Relaxed crystal structures

Mg2Ge (Fm-3m), relaxed in SCAN:
{"group": "Fm-3m", "cell": {"a": 6.342}, "sites": [["Mg", "8c", 0.25, 0.25, 0.25], ["Ge", "4a", 0, 0, 0]]}
